Relaxed structures: I41md TaP(001) on R-3m ScAlCO(01-12)

3 cells of TaP(001) on 1 of ScAlCO(01-12), with [010] along [2-1-10]; the film is strained by +2.4% and −1.5% in the plane and −0.2% along its normal. The learned potential PET-MAD placed the film on the substrate, for up to three pairs of terminations. DFT then relaxed up to 6 Å on each side of the interface, with the rest of the substrate held and the rest of the film rigid, and the same atoms of each slab alone.

The interface (16 Al, 16 C, 16 O, 15 P, 16 Sc and 15 Ta atoms), relaxed in r2SCAN+rVV10:
94
Lattice="3.2685 0 0 0 10.1924 0 0 0 50.4" pbc="T T F"
Al 0 9.09 7.642
O 3.268 7.31 7.735
C 1.634 9.965 8.094
Sc 3.267 1.524 8.771
Sc 1.634 6.602 8.783
C 1.634 2.939 9.421
O 0 5.702 9.864
Al 1.635 9.67 10.123
Al 3.267 3.886 10.159
O 1.633 7.838 10.438
C 0.001 0.344 10.862
Sc 1.634 1.984 11.548
Sc 3.268 6.981 11.558
C 0 3.585 12.191
O 1.635 6.244 12.66
Al 0 10.181 12.862
Al 1.634 4.44 12.984
O 0 8.38 13.201
C 1.634 0.864 13.657
Sc 0 2.476 14.314
Sc 1.634 7.572 14.314
C 1.634 4.088 14.97
O 0 6.764 15.426
Al 1.634 0.512 15.644
Al 0 4.964 15.765
O 1.634 8.904 15.983
C 0 1.388 16.439
Sc 1.634 3 17.095
Sc 0 8.096 17.095
C 0 4.612 17.752
O 1.634 7.288 18.208
Al 0 1.036 18.425
Al 1.634 5.488 18.547
O 0 9.428 18.765
C 1.634 1.912 19.221
Sc 0 3.524 19.877
Sc 1.634 8.62 19.877
C 1.634 5.136 20.533
O 0 7.812 20.989
Al 1.634 1.56 21.207
Al 0 6.012 21.329
O 1.634 9.952 21.546
C 0 2.436 22.002
Sc 1.634 4.048 22.659
Sc 0 9.144 22.659
C 0 5.66 23.315
O 1.634 8.336 23.771
Al 0 2.094 24.022
Al 1.634 6.536 24.076
O 0 0.29 24.303
C 1.634 3.03 24.824
Sc 0 4.631 25.402
Sc 1.634 9.616 25.443
C 1.635 6.156 26.051
O 0 8.88 26.527
Al 1.635 2.698 26.841
Al 0 7.051 26.773
O 1.635 0.898 26.89
C 0.001 3.168 28.007
Sc 0 0.557 28.078
Sc 1.635 4.973 28.49
C 0.001 6.729 28.694
Al 1.635 7.78 29.124
O 1.635 9.576 29.121
Ta 0.001 2.926 30.325
Ta 0.001 6.404 30.832
Ta 0.001 9.77 30.797
P 1.635 4.569 31.362
P 1.635 1.358 31.456
P 1.635 8.089 31.699
Ta 0.001 1.288 33.402
Ta 0.001 4.638 33.385
Ta 0.001 8.082 33.546
P 1.635 2.976 34.352
P 1.635 6.327 34.379
P 1.635 9.804 34.399
Ta 1.636 1.272 36.256
Ta 1.636 4.67 36.256
Ta 1.636 8.067 36.256
P 0.002 2.97 37.202
P 0.002 6.368 37.202
P 0.002 9.765 37.202
Ta 1.637 2.96 39.089
Ta 1.637 6.358 39.089
Ta 1.637 9.755 39.089
P 0.004 1.26 40.036
P 0.004 4.658 40.036
P 0.004 8.056 40.036
Ta 0.008 2.957 41.959
Ta 0.008 6.354 41.959
Ta 0.008 9.752 41.959
P 1.639 1.258 42.873
P 1.639 4.655 42.873
P 1.639 8.053 42.873

The strained slab of I41md TaP(001) alone (15 P and 15 Ta atoms), relaxed in r2SCAN+rVV10:
30
Lattice="3.2685 0 0 0 10.1924 0 0 0 25.6" pbc="T T F"
Ta 0.008 2.931 6.65
Ta 0.008 6.333 6.646
Ta 0.008 9.725 6.645
P 1.643 1.231 7.454
P 1.643 4.632 7.452
P 1.643 8.029 7.456
Ta 0.009 1.233 9.366
Ta 0.009 4.631 9.365
Ta 0.009 8.028 9.367
P 1.643 2.932 10.316
P 1.643 6.329 10.317
P 1.643 9.727 10.317
Ta 1.643 1.233 12.19
Ta 1.643 4.631 12.19
Ta 1.643 8.028 12.19
P 0.009 2.932 13.135
P 0.009 6.329 13.135
P 0.009 9.727 13.135
Ta 1.644 2.921 15.022
Ta 1.644 6.319 15.022
Ta 1.644 9.716 15.022
P 0.012 1.222 15.97
P 0.012 4.619 15.97
P 0.012 8.017 15.97
Ta 0.015 2.918 17.892
Ta 0.015 6.315 17.892
Ta 0.015 9.713 17.892
P 1.646 1.219 18.806
P 1.646 4.617 18.806
P 1.646 8.014 18.806
